Relaxed point defects in Sc2GaAlTe6 (Pmn21)

Each is one defect in a periodic cell, named by the atoms that it adds and removes. Nearby atoms may have rearranged, and its site needn't be the most stable one. Unless it was free, the lattice is the bulk crystal's, which may come from another functional.

One interstitial H atom (Al6Ga6HSc12Te36, charge +1), loosely relaxed in r2SCAN:
61
Lattice="0 -11.3659 0 -12.4646 0 0 0 0 -13.8697" pbc="T T T"
Te -10.399 -3.767 -12.524
Te -6.239 -3.776 -12.522
Te -2.08 -3.767 -12.526
Te -2.089 -11.006 -12.365
Te -10.388 -11.006 -12.332
Te -6.24 -11.007 -12.35
Sc -0.008 -1.651 -12.26
Sc -8.313 -1.665 -12.236
Sc -4.168 -1.662 -12.242
Te -4.17 -7.483 -11.555
Te -8.337 -7.491 -11.538
Te -0.018 -7.493 -11.533
Al -10.415 -5.918 -11.019
Al -6.253 -5.926 -11.025
Al -2.094 -5.92 -11.023
Ga -10.392 -0.273 -9.805
Ga -6.252 -0.256 -9.816
Ga -2.101 -0.262 -9.835
Te -8.315 -1.843 -9.285
Te -4.168 -1.829 -9.294
Te -0.014 -1.837 -9.307
Sc -8.319 -7.365 -8.603
Sc -4.184 -7.379 -8.612
Sc -0.028 -7.368 -8.588
Te -10.406 -5.356 -8.478
Te -2.102 -5.356 -8.48
Te -6.253 -5.347 -8.488
Te -10.41 -9.482 -8.272
Te -6.257 -9.476 -8.297
Te -2.099 -9.475 -8.32
H -11.587 -10.905 -6.401
Te -4.207 -7.563 -5.609
Te -0.013 -7.639 -5.574
Te -8.249 -7.536 -5.597
Te -0.171 -0.499 -5.471
Sc -2.197 -9.642 -5.356
Te -4.176 -0.376 -5.424
Te -8.356 -0.334 -5.421
Sc -6.23 -9.709 -5.311
Sc -10.236 -9.535 -5.265
Te -10.403 -3.909 -4.595
Te -6.241 -3.856 -4.586
Te -2.071 -3.914 -4.597
Al 0 -5.484 -4.057
Al -4.176 -5.431 -4.072
Al -8.304 -5.413 -4.047
Ga -8.28 -11.155 -2.87
Ga -4.161 -11.161 -2.874
Ga -12.43 -11.093 -2.864
Te -6.225 -9.564 -2.351
Te -2.08 -9.566 -2.406
Te -10.37 -9.544 -2.365
Te -4.161 -6.057 -1.554
Sc -10.39 -4.028 -1.629
Sc -6.235 -4.021 -1.624
Sc -2.088 -4.03 -1.629
Te -8.316 -6.055 -1.535
Te -0.007 -6.053 -1.526
Te -12.463 -1.911 -1.419
Te -8.318 -1.923 -1.36
Te -4.159 -1.929 -1.363

One interstitial H atom (Al6Ga6HSc12Te36, charge -1), loosely relaxed in r2SCAN:
61
Lattice="0 -11.3659 0 -12.4646 0 0 0 0 -13.8697" pbc="T T T"
Te -10.395 -3.811 -12.478
Te -6.219 -3.758 -12.521
Te -2.112 -3.756 -12.527
Te -10.399 -11.026 -12.264
Te -6.259 -11.017 -12.346
Te -2.063 -11.014 -12.347
Sc -8.328 -1.693 -12.213
Sc -0.002 -1.694 -12.214
Sc -4.163 -1.634 -12.229
Te -8.29 -7.431 -11.659
Te -0.058 -7.437 -11.664
Te -4.17 -7.485 -11.547
Al -6.24 -5.918 -11.026
Al -2.104 -5.917 -11.028
Al -10.409 -6.011 -10.89
H -10.396 -7.527 -9.761
Ga -10.391 -0.352 -9.753
Ga -6.241 -0.212 -9.787
Ga -2.084 -0.211 -9.788
Te -8.264 -1.873 -9.275
Te -0.052 -1.865 -9.274
Te -4.16 -1.802 -9.285
Sc -12.173 -7.399 -8.753
Sc -8.632 -7.396 -8.748
Sc -4.17 -7.35 -8.595
Te -6.322 -5.42 -8.5
Te -2.024 -5.416 -8.502
Te -10.403 -5.093 -8.417
Te -6.323 -9.41 -8.325
Te -2.019 -9.41 -8.328
Te -10.402 -9.671 -8.108
Te -12.434 -7.602 -5.636
Te -8.357 -7.604 -5.633
Te -4.161 -7.596 -5.6
Te -4.162 -0.321 -5.452
Te -8.31 -0.366 -5.35
Te -0.016 -0.364 -5.352
Sc -6.261 -9.678 -5.343
Sc -2.06 -9.677 -5.341
Sc -10.394 -9.721 -5.181
Te -10.396 -3.885 -4.555
Te -6.247 -3.902 -4.596
Te -2.075 -3.898 -4.595
Al -12.46 -5.482 -4.1
Al -8.326 -5.483 -4.1
Al -4.159 -5.454 -4.093
Ga -4.163 -11.128 -2.903
Ga -8.299 -11.135 -2.822
Ga -0.022 -11.135 -2.824
Te -6.234 -9.544 -2.362
Te -2.095 -9.547 -2.363
Te -10.398 -9.576 -2.257
Te -8.305 -6.044 -1.558
Te -4.165 -6.034 -1.557
Te -0.016 -6.043 -1.559
Sc -10.393 -4.025 -1.588
Sc -6.238 -4.008 -1.636
Sc -2.084 -4.01 -1.638
Te -4.159 -1.901 -1.374
Te -8.319 -1.927 -1.33
Te -0.002 -1.927 -1.332

One interstitial H atom (Al6Ga6HSc12Te36, atomic moments summing to 0.6 μB), relaxed in r2SCAN:
61
Lattice="0 -11.3659 0 -12.4646 0 0 0 0 -13.8697" pbc="T T T"
Te -10.395 -3.79 -12.505
Te -6.24 -3.776 -12.52
Te -2.099 -3.785 -12.511
Te -10.402 -11.033 -12.387
Te -6.247 -11.013 -12.355
Te -2.086 -11.022 -12.347
Sc -8.321 -1.676 -12.253
Sc -4.172 -1.667 -12.24
Sc -0.016 -1.688 -12.247
Te -8.311 -7.492 -11.527
Te -4.166 -7.5 -11.53
Te -0.013 -7.491 -11.528
Al -10.393 -5.938 -11
Al -6.242 -5.927 -11.021
Al -2.094 -5.933 -11.013
Ga -10.4 -0.26 -9.853
Ga -6.253 -0.237 -9.816
Ga -2.098 -0.249 -9.808
Te -8.323 -1.82 -9.298
Te -4.174 -1.817 -9.285
Te -0.008 -1.817 -9.283
Sc -8.304 -7.355 -8.557
Sc -4.17 -7.37 -8.576
Sc -0.022 -7.359 -8.577
Te -10.397 -5.344 -8.469
Te -6.228 -5.329 -8.493
Te -2.094 -5.341 -8.481
Te -10.375 -9.422 -8.403
Te -6.243 -9.467 -8.287
Te -2.088 -9.47 -8.287
H -11.387 -10.823 -6.649
Te -8.292 -7.576 -5.592
Te -4.187 -7.585 -5.589
Te -0.032 -7.598 -5.6
Sc -10.381 -9.667 -5.405
Te -8.323 -0.369 -5.44
Te -4.162 -0.357 -5.408
Te -0.08 -0.405 -5.375
Sc -6.256 -9.718 -5.301
Sc -2.131 -9.672 -5.298
Te -10.395 -3.897 -4.576
Te -6.24 -3.868 -4.582
Te -2.076 -3.893 -4.585
Al -0.001 -5.467 -4.071
Al -8.306 -5.448 -4.063
Al -4.168 -5.44 -4.074
Ga -8.346 -11.15 -2.9
Ga -4.18 -11.139 -2.862
Ga -0.025 -11.11 -2.817
Te -10.412 -9.566 -2.387
Te -6.272 -9.581 -2.346
Te -2.127 -9.54 -2.341
Sc -10.401 -4.029 -1.617
Sc -6.245 -4.01 -1.629
Sc -2.083 -4.033 -1.623
Te -0.012 -6.064 -1.542
Te -8.316 -6.046 -1.534
Te -4.174 -6.046 -1.549
Te -8.329 -1.923 -1.368
Te -4.157 -1.924 -1.356
Te -0.015 -1.943 -1.348
